Relaxed structures from a DFT study of N on Si's site next to interstitial N in Si (Fd-3m)

They can include metastable forms and reference structures, such as a clean host or a free molecule. Learned potentials proposed many of the starting structures, and made any amorphous part.

A periodic cell (N2Si255), relaxed in r2SCAN:
257
Lattice="-10.8885 10.8885 10.8885 10.8885 -10.8885 10.8885 10.8885 10.8885 -10.8885" pbc="T T T"
Si 10.878 8.175 -8.166
Si 8.172 10.911 -8.159
Si 9.51 6.814 -6.814
Si 10.882 5.459 -5.453
Si 8.155 8.175 -5.446
Si 9.514 4.105 -4.092
Si 14.983 4.099 -4.08
Si 6.791 6.816 -4.082
Si 12.247 6.815 -4.086
Si 4.08 9.53 -4.08
Si 9.521 9.536 -4.088
Si 6.797 12.266 -4.085
Si 5.424 2.737 -2.717
Si 16.348 2.749 -2.707
Si 10.874 2.75 -2.726
Si 2.717 5.442 -2.708
Si 8.159 5.459 -2.726
Si 13.615 5.457 -2.723
Si 5.432 8.17 -2.711
Si 10.876 8.173 -2.721
Si 2.719 10.882 -2.707
Si 8.154 10.898 -2.732
Si 5.434 13.613 -2.721
Si 9.523 1.373 -1.371
Si 6.809 4.089 -1.367
Si 12.244 4.102 -1.368
Si 9.509 6.817 -1.351
Si 6.794 9.535 -1.353
Si 4.062 17.698 -1.359
Si 14.981 1.425 -1.32
Si 1.359 4.081 -1.339
Si 4.075 6.802 -1.34
Si 1.367 9.512 -1.335
Si 4.079 12.247 -1.349
Si 2.719 2.681 -0.014
Si 8.172 2.726 -0.006
Si 13.597 2.758 0.016
Si 0.01 5.442 0.046
Si 5.453 5.44 0.003
Si 10.886 5.457 -0.006
Si 2.713 8.152 0.041
Si 8.138 8.169 0.022
Si 5.432 10.882 0.021
Si 2.718 13.621 -0.003
Si 2.71 19.06 0.003
Si 0 0.052 0.055
Si 0.004 10.833 0.064
Si 6.833 1.332 1.342
Si 12.247 1.357 1.344
Si 4.129 3.995 1.303
Si 9.511 9.56 1.338
Si 6.807 12.26 1.348
Si 20.405 -1.347 1.364
Si 17.688 1.363 1.363
Si -1.344 4.096 1.429
Si 9.538 4.085 1.351
Si 14.953 4.105 1.373
Si 1.384 6.771 1.431
Si 6.772 6.804 1.406
Si 12.24 6.818 1.36
Si 4.069 9.517 1.399
Si 1.356 12.264 1.361
Si -1.36 14.983 1.363
Si 4.087 14.982 1.351
Si 1.352 17.702 1.365
Si 1.357 1.435 1.453
Si -1.341 9.434 1.463
Si 2.729 -0.006 2.722
Si 8.188 -0.028 2.707
Si 13.601 -0.02 2.698
Si 5.488 2.678 2.706
Si 10.892 2.715 2.715
Si 16.294 2.708 2.709
Si 2.785 5.314 2.652
Si 8.184 5.438 2.718
Si 13.594 5.459 2.732
Si 10.878 8.191 2.706
Si -2.717 10.871 2.741
Si 2.709 10.917 2.723
Si 8.148 10.896 2.725
Si -0.002 13.631 2.724
Si 5.446 13.621 2.712
Si 2.726 16.343 2.716
Si -2.732 5.431 2.787
Si 5.388 8.149 2.806
Si 0.041 2.855 2.892
Si -0.004 8.013 2.903
Si 1.358 -1.357 4.084
Si 6.83 -1.386 4.073
Si 12.257 -1.385 4.067
Si 17.689 -1.35 4.075
Si 4.133 1.315 4.063
Si 9.567 1.317 4.072
Si 14.948 1.344 4.072
Si -1.358 1.392 4.102
Si 6.902 3.993 4.059
Si 12.241 4.083 4.087
Si 17.638 4.059 4.07
Si 4.153 6.546 4.065
Si 9.527 6.816 4.078
Si 14.953 6.808 4.095
Si 6.786 9.533 4.105
Si 12.237 9.536 4.082
Si 1.259 9.646 4.066
Si -1.41 12.312 4.074
Si 4.077 12.27 4.084
Si 1.364 14.988 4.083
Si 1.469 4.253 4.308
Si -1.398 6.602 4.341
N 2.953 6.995 5.221
Si 5.455 -5.437 5.437
Si 16.315 -5.429 5.441
Si 2.729 -2.72 5.437
Si 8.187 -2.741 5.44
Si 13.614 -2.728 5.441
Si 0.001 0.01 5.444
Si 5.478 -0.034 5.444
Si 10.913 -0.034 5.443
Si 16.326 0.008 5.438
Si 2.813 2.673 5.43
Si 8.228 2.657 5.448
Si 13.598 2.712 5.443
Si -2.739 2.757 5.432
Si 5.579 5.312 5.434
Si 16.311 5.442 5.449
Si 8.169 8.174 5.447
Si 13.593 8.172 5.445
Si -0.079 10.982 5.446
Si 2.723 13.633 5.449
Si -2.762 13.653 5.44
Si 10.884 5.449 5.452
Si -2.749 8.156 5.476
Si 5.419 10.908 5.454
Si 2.322 8.499 5.764
Si 1.764 6.067 6.118
Si -1.394 4.321 6.567
N 1.073 7.607 6.681
Si 9.526 -6.8 6.808
Si 14.959 -6.795 6.806
Si 6.814 -4.083 6.809
Si 12.257 -4.092 6.809
Si 4.086 -1.361 6.806
Si 9.558 -1.397 6.809
Si 6.871 1.291 6.809
Si 12.248 1.347 6.812
Si 1.372 1.386 6.779
Si 4.243 3.931 6.81
Si 9.533 4.068 6.816
Si 14.953 4.078 6.806
Si -4.141 6.83 6.823
Si 6.81 6.795 6.788
Si 12.237 6.82 6.817
Si 9.524 9.543 6.808
Si -1.429 9.595 6.795
Si -4.114 12.279 6.799
Si 1.346 12.287 6.807
Si 6.8 12.263 6.811
Si 4.044 9.629 6.886
Si -0.031 2.849 7.994
Si 0.059 8.23 7.97
Si 2.798 5.244 8.087
Si -2.73 5.47 8.116
Si 5.414 8.159 8.13
Si 10.88 -8.157 8.178
Si 8.176 -5.436 8.18
Si 5.451 -2.723 8.174
Si 10.907 -2.743 8.185
Si 8.209 -0.052 8.186
Si 2.715 0.008 8.159
Si 5.546 2.623 8.202
Si 10.889 2.698 8.189
Si 8.169 5.444 8.168
Si 13.596 5.446 8.164
Si -5.485 8.184 8.175
Si 10.882 8.193 8.184
Si -2.764 10.931 8.169
Si 8.16 10.898 8.172
Si 2.713 10.989 8.232
Si -1.362 1.434 9.43
Si -1.27 6.814 9.39
Si 4.038 6.77 9.435
Si 9.522 -9.516 9.547
Si 4.088 -4.077 9.537
Si 1.354 -1.351 9.52
Si 6.824 -1.384 9.549
Si 4.1 1.329 9.534
Si 1.363 4.033 9.475
Si -4.079 4.095 9.5
Si 6.83 4.067 9.538
Si 12.242 4.086 9.528
Si 9.523 6.815 9.528
Si -4.085 9.524 9.514
Si 1.35 9.533 9.485
Si 6.785 9.52 9.505
Si -6.809 12.226 9.513
Si 6.824 -6.791 9.554
Si 9.544 -4.094 9.554
Si 9.539 1.319 9.566
Si -9.538 9.562 9.559
Si -0.017 0.045 10.836
Si 0.027 5.444 10.818
Si 5.418 5.439 10.842
Si -2.658 8.156 10.805
Si 2.713 8.152 10.83
Si 8.184 -8.152 10.928
Si 5.449 -5.438 10.911
Si 2.715 -2.714 10.887
Si 8.181 -2.743 10.926
Si 5.453 -0.023 10.901
Si -2.719 2.733 10.856
Si 2.718 2.696 10.869
Si 8.183 2.709 10.907
Si -5.439 5.454 10.869
Si 10.884 5.453 10.887
Si 8.155 8.179 10.879
Si -5.44 10.875 10.881
Si -0.005 10.885 10.864
Si 5.443 10.893 10.879
Si 1.354 1.355 12.237
Si -1.345 4.095 12.203
Si 4.074 4.076 12.221
Si -4.044 6.812 12.197
Si 1.368 6.795 12.21
Si 6.782 6.808 12.219
Si -6.805 9.523 12.243
Si -1.347 9.51 12.222
Si 4.074 9.513 12.212
Si 6.81 -4.085 12.288
Si 4.077 -1.368 12.257
Si 6.812 1.345 12.256
Si 5.432 -2.725 13.625
Si 2.712 -0.001 13.607
Si -0.004 2.73 13.588
Si 5.438 2.72 13.598
Si -2.708 5.443 13.58
Si 2.722 5.442 13.589
Si 8.147 5.455 13.593
Si 0.01 8.147 13.585
Si -5.417 8.161 13.581
Si 5.439 8.174 13.593
Si 6.795 -1.368 14.979
Si -1.368 1.373 14.961
Si 4.075 1.364 14.964
Si -4.075 4.093 14.956
Si 1.361 4.083 14.957
Si 6.776 4.108 14.958
Si -6.789 6.812 14.957
Si -1.349 6.792 14.955
Si 4.078 6.811 14.956
Si -0.009 0.015 16.329
Si 5.432 0.004 16.335
Si -2.725 2.732 16.329
Si 2.717 2.727 16.329
Si 0.006 5.439 16.329
Si 4.058 -1.351 17.689
Si 1.349 1.375 17.695
Si 2.704 0.002 19.048

A periodic cell (N2Si255), relaxed in HSE06:
257
Lattice="-10.8781 10.8781 10.8781 10.8781 -10.8781 10.8781 10.8781 10.8781 -10.8781" pbc="T T T"
Si 12.225 9.51 -6.812
Si 9.518 12.236 -6.81
Si 8.154 8.153 -5.451
Si 13.586 8.156 -5.452
Si 5.446 5.45 -5.429
Si 8.163 13.589 -5.446
Si 5.459 16.291 -5.441
Si 9.509 4.076 -4.075
Si 6.812 6.804 -4.069
Si 12.229 6.783 -4.102
Si 4.102 9.511 -4.053
Si 9.512 9.517 -4.101
Si 6.793 12.231 -4.088
Si 4.081 14.947 -4.082
Si 4.106 4.132 -4.029
Si 10.862 8.14 -2.756
Si 5.444 2.733 -2.691
Si 16.325 2.724 -2.723
Si 8.164 5.445 -2.702
Si 13.59 5.435 -2.73
Si 2.723 5.471 -2.684
Si 5.481 8.163 -2.677
Si 2.724 10.871 -2.71
Si 8.152 10.869 -2.734
Si 5.444 13.592 -2.719
Si 12.244 4.069 -1.364
Si 14.948 6.802 -1.373
Si 1.355 9.517 -1.351
Si 12.205 9.5 -1.409
Si 4.089 12.231 -1.356
Si 9.497 12.236 -1.387
Si 4.069 17.66 -1.352
Si 9.527 1.353 -1.345
Si 1.355 4.115 -1.328
Si 6.808 4.087 -1.338
Si 4.095 6.819 -1.329
Si 9.534 6.803 -1.343
Si 6.868 9.513 -1.299
Si 10.844 10.856 -0.054
Si 2.718 2.727 0.001
Si 8.166 2.717 0.011
Si 13.605 2.697 -0.016
Si 19.022 2.73 0.005
Si 10.886 5.426 0.002
Si -0.017 5.47 0.02
Si 5.463 5.457 0.022
Si 2.723 8.174 0.019
Si 13.556 8.15 -0.04
Si 5.461 10.88 0.008
Si 2.72 13.591 -0.002
Si 5.44 16.306 0.003
Si 2.71 19.033 -0.003
Si 8.274 8.176 0.104
Si 14.972 4.043 1.341
Si 12.248 1.347 1.357
Si 17.679 1.349 1.354
Si 1.347 1.375 1.358
Si 6.797 1.355 1.355
Si 4.089 4.087 1.361
Si 9.533 4.072 1.366
Si 1.354 6.818 1.375
Si 6.84 6.813 1.382
Si 12.278 6.759 1.351
Si 4.094 9.529 1.37
Si 1.354 12.233 1.359
Si 6.833 12.228 1.365
Si 4.085 14.941 1.361
Si 1.352 17.665 1.353
Si 9.712 9.51 1.52
Si 2.712 0.003 2.713
Si 8.158 -0.007 2.712
Si 13.609 -0.013 2.711
Si 19.039 -0.01 2.712
Si -0.024 2.746 2.712
Si 5.458 2.735 2.718
Si 10.89 2.706 2.719
Si 16.322 2.698 2.718
Si 2.723 5.448 2.718
Si 13.629 5.39 2.7
Si 8.228 5.475 2.731
Si -0.016 8.169 2.73
Si 5.465 8.174 2.726
Si 2.722 10.882 2.724
Si 8.215 10.886 2.734
Si -0.015 13.593 2.71
Si 5.456 13.587 2.722
Si 2.717 16.306 2.713
Si -0.019 19.011 2.715
Si 11.229 8.147 2.921
N 12.576 8.819 3.941
Si 14.959 -4.08 4.08
Si 6.798 -1.367 4.072
Si 12.244 -1.366 4.082
Si 17.673 -1.367 4.069
Si 9.523 1.348 4.073
Si 14.956 1.346 4.08
Si 4.084 1.367 4.069
Si 1.354 4.089 4.072
Si 6.837 4.102 4.074
Si 12.248 4.063 4.08
Si 17.682 4.066 4.07
Si 14.99 6.745 4.057
Si -1.384 6.807 4.081
Si 4.093 6.81 4.071
Si 9.624 6.831 4.104
Si 1.356 9.523 4.083
Si 6.837 9.529 4.082
Si -1.381 12.239 4.078
Si 4.089 12.234 4.083
Si 1.353 14.945 4.07
Si -1.393 17.64 4.07
Si 4.069 17.679 4.068
Si 13.496 8.052 5.26
Si 5.428 -5.424 5.432
Si 8.159 -2.724 5.434
Si 0 0.001 5.425
Si 5.433 -0.006 5.427
Si 10.872 -0.01 5.446
Si 16.316 -0.011 5.437
Si 2.723 2.73 5.426
Si 8.161 2.705 5.431
Si 13.597 2.703 5.445
Si -0.011 5.444 5.432
Si 5.467 5.462 5.425
Si -2.755 8.164 5.429
Si 2.724 8.158 5.434
Si 8.228 8.187 5.429
Si -0.012 10.882 5.435
Si 5.458 10.877 5.44
Si -2.741 13.59 5.449
Si 2.72 13.594 5.435
Si -0.012 16.299 5.427
Si 13.609 -2.721 5.454
Si 10.877 5.39 5.465
Si -5.42 10.85 5.548
Si 9.678 9.59 6.655
Si 9.511 -6.77 6.812
Si 6.79 -4.069 6.796
Si 12.238 -4.078 6.806
Si 4.065 -1.36 6.785
Si 9.498 -1.361 6.814
Si 12.233 1.347 6.809
Si 1.359 1.366 6.781
Si 6.794 1.352 6.784
Si 9.509 4.045 6.813
Si -1.366 4.08 6.793
Si 4.092 4.099 6.774
Si -4.096 6.796 6.798
Si 1.358 6.797 6.792
Si 6.841 6.818 6.783
Si 12.228 6.78 6.785
Si -1.379 9.521 6.788
Si 4.093 9.509 6.794
Si 1.358 12.234 6.795
Si 6.818 12.248 6.791
Si 4.081 14.957 6.791
Si -4.064 12.242 6.852
Si 2.708 0.001 8.142
Si -0.003 2.717 8.148
Si 5.447 2.734 8.124
Si -5.513 8.142 8.118
Si -0.007 8.16 8.142
Si 10.892 8.182 8.117
Si 2.725 10.869 8.146
Si 8.244 10.885 8.082
Si 10.85 -8.108 8.211
Si 8.147 -5.417 8.166
Si 5.423 -2.713 8.151
Si 10.867 -2.718 8.166
Si 8.119 -0.005 8.181
Si 10.864 2.695 8.178
Si -2.726 5.441 8.155
Si 2.724 5.434 8.15
Si 8.162 5.435 8.155
Si 13.6 5.432 8.15
Si 5.46 8.149 8.151
Si -2.713 10.87 8.184
Si -0.004 13.59 8.158
Si 9.51 -9.508 9.53
Si 6.792 -6.781 9.524
Si 9.493 -4.057 9.536
Si 9.488 1.346 9.541
Si 4.079 1.386 9.469
Si -4.075 4.076 9.52
Si 1.356 4.071 9.511
Si 6.793 4.076 9.514
Si 12.232 4.071 9.513
Si -1.363 6.802 9.507
Si 4.09 6.784 9.517
Si 9.527 6.814 9.487
Si -4.123 9.506 9.487
Si 1.361 9.512 9.507
Si 6.853 9.522 9.465
Si -6.812 12.234 9.509
Si 4.09 12.226 9.5
Si 6.728 -1.348 9.554
Si 5.471 10.869 10.841
Si 10.875 -10.877 10.877
Si 5.422 -5.422 10.882
Si 8.116 -2.697 10.892
Si 5.332 0.025 10.91
Si 10.863 -0.008 10.889
Si -2.704 2.719 10.875
Si 2.728 2.706 10.859
Si 8.115 2.704 10.897
Si 0.009 5.448 10.861
Si 5.429 5.408 10.893
Si 10.866 5.438 10.863
Si 8.162 8.149 10.863
Si -2.741 8.154 10.854
Si 2.726 8.153 10.866
Si -5.45 10.877 10.87
Si 0.009 10.867 10.88
Si 1.46 1.182 12.13
Si 9.475 -6.755 12.242
Si 3.727 -1.158 12.226
Si -1.287 4.039 12.221
Si 9.496 4.072 12.228
Si -4.059 6.775 12.233
Si 1.368 6.796 12.234
Si 6.793 6.784 12.228
Si -6.802 9.512 12.233
Si -1.368 9.508 12.224
Si 4.097 9.514 12.212
Si 9.518 9.507 12.23
Si 6.681 -3.975 12.255
Si 9.491 -1.353 12.253
Si 6.728 1.349 12.266
Si 4.063 4.037 12.261
N 2.38 -0.138 12.898
Si 0.116 2.64 13.55
Si 8.088 -5.377 13.592
Si 5.243 -2.559 13.589
Si 8.119 0.003 13.608
Si -2.677 5.408 13.585
Si 2.721 5.432 13.601
Si 8.103 5.386 13.601
Si -5.432 8.145 13.587
Si 0.002 8.154 13.591
Si 5.438 8.151 13.586
Si 5.278 2.576 13.669
Si 2.039 -0.333 14.624
Si -1.38 1.469 14.929
Si -4.087 4.105 14.949
Si 6.741 -1.345 14.965
Si 6.712 4.003 14.964
Si 1.383 4.057 14.963
Si -1.35 6.791 14.956
Si 3.931 1.193 15.184
Si 0.146 0.227 16.15
Si -2.736 2.773 16.321
Si 0.012 5.43 16.313
Si 2.734 2.782 16.414
Si 3.962 -1.407 17.597
Si 1.344 1.457 17.739
Si 2.694 0.005 19.014
Si 1.357 -1.356 20.389

A periodic cell (N2Si255), relaxed in DD-r2SCAN (8.5% exact exchange):
257
Lattice="-10.8755 10.8755 10.8755 10.8755 -10.8755 10.8755 10.8755 10.8755 -10.8755" pbc="T T T"
Si 12.222 9.51 -6.807
Si 6.803 14.942 -6.804
Si 5.444 5.451 -5.425
Si 8.153 8.153 -5.447
Si 13.583 8.156 -5.449
Si 5.437 10.867 -5.437
Si 8.161 13.588 -5.442
Si 5.458 16.288 -5.437
Si 9.507 4.076 -4.071
Si 6.81 6.804 -4.066
Si 12.226 6.784 -4.098
Si 4.101 9.511 -4.05
Si 9.51 9.516 -4.098
Si 6.792 12.23 -4.085
Si 4.08 14.945 -4.079
Si 4.105 4.133 -4.025
Si 10.859 8.141 -2.753
Si 5.443 2.734 -2.688
Si 16.321 2.726 -2.721
Si 8.162 5.445 -2.7
Si 13.587 5.436 -2.727
Si 2.723 5.471 -2.681
Si 5.479 8.163 -2.674
Si 2.723 10.87 -2.707
Si 8.15 10.869 -2.731
Si 5.442 13.59 -2.716
Si 12.241 4.07 -1.361
Si 14.945 6.802 -1.371
Si 12.202 9.499 -1.407
Si 4.088 12.23 -1.353
Si 9.495 12.235 -1.384
Si 9.525 1.355 -1.342
Si 1.354 4.116 -1.325
Si 6.807 4.088 -1.335
Si 4.094 6.819 -1.327
Si 9.532 6.803 -1.34
Si 1.355 9.517 -1.348
Si 6.866 9.513 -1.297
Si 4.068 17.657 -1.349
Si 10.842 10.856 -0.052
Si -0.003 0.003 0.001
Si 2.717 2.729 0.004
Si 8.164 2.719 0.013
Si 13.602 2.698 -0.013
Si 10.884 5.426 0.005
Si -0.017 5.47 0.022
Si 5.462 5.458 0.024
Si 2.723 8.174 0.021
Si 13.553 8.15 -0.038
Si -0.015 10.869 0.013
Si 5.46 10.879 0.011
Si 2.719 13.59 0
Si 5.439 16.304 0.005
Si 2.709 19.03 -0.001
Si 8.271 8.176 0.105
Si 14.969 4.044 1.344
Si 12.245 1.348 1.359
Si 1.347 1.376 1.36
Si 6.795 1.357 1.357
Si 17.675 1.35 1.356
Si 4.088 4.088 1.364
Si 9.531 4.073 1.368
Si 1.354 6.818 1.377
Si 6.839 6.814 1.384
Si 12.275 6.759 1.353
Si 4.093 9.529 1.372
Si 1.354 12.232 1.361
Si 6.831 12.227 1.368
Si 4.084 14.94 1.364
Si 1.352 17.662 1.356
Si 9.709 9.51 1.521
Si 2.712 0.005 2.715
Si 8.156 -0.005 2.714
Si 13.606 -0.01 2.713
Si 19.035 -0.008 2.714
Si -0.024 2.747 2.714
Si 5.457 2.736 2.72
Si 10.888 2.707 2.721
Si 16.318 2.699 2.719
Si 2.722 5.449 2.72
Si 13.626 5.39 2.703
Si 8.226 5.475 2.732
Si -0.016 8.169 2.732
Si 5.464 8.174 2.728
Si 2.722 10.881 2.726
Si 8.213 10.885 2.736
Si -0.015 13.591 2.712
Si 5.455 13.586 2.724
Si 2.716 16.304 2.715
Si -0.019 19.009 2.717
Si 11.226 8.146 2.921
N 12.576 8.817 3.941
Si 14.956 -4.077 4.082
Si 6.796 -1.365 4.073
Si 12.241 -1.364 4.084
Si 17.669 -1.365 4.071
Si 14.953 1.348 4.082
Si -1.36 1.36 4.07
Si 4.083 1.369 4.071
Si 9.521 1.35 4.075
Si 1.354 4.09 4.073
Si 6.836 4.103 4.076
Si 12.245 4.063 4.081
Si 14.987 6.745 4.059
Si -1.383 6.808 4.082
Si 4.092 6.81 4.072
Si 9.622 6.831 4.105
Si 1.355 9.523 4.084
Si 6.835 9.529 4.083
Si -1.38 12.238 4.079
Si 4.089 12.233 4.085
Si 1.353 14.943 4.071
Si -1.392 17.639 4.072
Si 4.069 17.677 4.069
Si 13.494 8.051 5.263
Si 5.428 -5.421 5.433
Si 8.157 -2.721 5.436
Si 0 0.003 5.426
Si 5.432 -0.004 5.429
Si 10.87 -0.008 5.447
Si 2.722 2.732 5.427
Si 8.16 2.707 5.433
Si 13.594 2.704 5.446
Si -0.011 5.444 5.433
Si 5.466 5.462 5.426
Si -2.754 8.165 5.43
Si 2.723 8.158 5.435
Si 8.226 8.186 5.429
Si -0.012 10.882 5.436
Si 5.457 10.876 5.441
Si 2.719 13.592 5.436
Si -0.012 16.297 5.428
Si 13.606 -2.718 5.455
Si 10.875 5.391 5.466
Si -5.421 10.85 5.548
Si -2.74 13.589 5.45
Si 9.674 9.588 6.658
Si 9.509 -6.766 6.813
Si 6.788 -4.066 6.797
Si 12.235 -4.075 6.807
Si 4.065 -1.358 6.785
Si 9.496 -1.358 6.814
Si 12.23 1.348 6.81
Si 1.359 1.367 6.782
Si 6.793 1.354 6.785
Si 9.507 4.046 6.814
Si -1.365 4.081 6.793
Si 4.091 4.1 6.775
Si -4.094 6.796 6.799
Si 1.358 6.797 6.793
Si 6.839 6.819 6.784
Si 12.226 6.78 6.786
Si -1.378 9.521 6.789
Si 4.092 9.509 6.794
Si 1.358 12.233 6.795
Si 6.817 12.247 6.792
Si 4.081 14.955 6.792
Si -4.065 12.24 6.852
Si 2.707 0.003 8.142
Si -0.003 2.718 8.148
Si 5.446 2.735 8.125
Si -5.51 8.141 8.12
Si -0.007 8.16 8.143
Si 10.89 8.181 8.118
Si 2.724 10.868 8.146
Si 8.241 10.885 8.084
Si 10.848 -8.104 8.211
Si 8.146 -5.414 8.166
Si 5.422 -2.711 8.152
Si 10.865 -2.715 8.167
Si 8.117 -0.003 8.181
Si 10.862 2.696 8.178
Si -2.725 5.441 8.155
Si 2.724 5.435 8.15
Si 8.161 5.435 8.156
Si 13.597 5.432 8.151
Si 5.459 8.15 8.151
Si -2.713 10.87 8.184
Si -0.004 13.589 8.158
Si 9.508 -9.504 9.53
Si 6.79 -6.778 9.524
Si 9.491 -4.054 9.536
Si 9.487 1.347 9.54
Si 4.078 1.388 9.469
Si -4.074 4.077 9.52
Si 1.356 4.072 9.511
Si 6.792 4.077 9.514
Si 12.229 4.072 9.513
Si -1.362 6.802 9.507
Si 4.089 6.785 9.517
Si 9.525 6.814 9.488
Si -4.121 9.506 9.488
Si 1.361 9.512 9.507
Si 6.851 9.521 9.466
Si -6.81 12.234 9.509
Si 4.089 12.225 9.5
Si 6.727 -1.346 9.554
Si 5.469 10.869 10.842
Si 8.142 -8.144 10.883
Si 5.421 -5.419 10.881
Si 8.114 -2.695 10.892
Si 5.331 0.027 10.909
Si -2.704 2.72 10.875
Si 2.727 2.707 10.858
Si 8.113 2.705 10.897
Si 0.009 5.448 10.86
Si 5.428 5.409 10.892
Si 10.864 5.439 10.863
Si 8.161 8.149 10.863
Si -2.739 8.154 10.855
Si 2.725 8.153 10.865
Si -5.449 10.876 10.87
Si 0.009 10.866 10.88
Si 1.459 1.185 12.129
Si 9.474 -6.753 12.241
Si 3.726 -1.157 12.225
Si -1.288 4.042 12.22
Si 9.494 4.073 12.228
Si -4.059 6.776 12.232
Si 1.368 6.796 12.233
Si 6.792 6.785 12.227
Si -6.801 9.512 12.232
Si -1.368 9.508 12.224
Si 4.096 9.514 12.212
Si 9.515 9.506 12.23
Si 6.681 -3.973 12.254
Si 9.489 -1.351 12.252
Si 6.726 1.351 12.265
Si 4.062 4.039 12.26
N 2.377 -0.138 12.896
Si 0.114 2.644 13.548
Si 8.087 -5.375 13.591
Si 5.243 -2.558 13.588
Si 8.117 0.004 13.608
Si -2.677 5.41 13.584
Si 2.72 5.433 13.6
Si 8.102 5.387 13.6
Si -5.431 8.145 13.586
Si 0.002 8.154 13.591
Si 5.437 8.152 13.585
Si 5.279 2.579 13.667
Si 2.039 -0.332 14.622
Si -1.377 1.47 14.928
Si -4.086 4.105 14.948
Si 6.739 -1.343 14.964
Si 6.711 4.006 14.963
Si 1.383 4.059 14.961
Si -1.35 6.792 14.955
Si 3.931 1.197 15.181
Si 0.147 0.227 16.151
Si -2.734 2.773 16.319
Si 0.012 5.431 16.312
Si 2.733 2.784 16.413
Si 3.963 -1.406 17.598
Si 1.344 1.458 17.738
Si 2.694 0.007 19.013
Si 1.357 -1.354 20.387
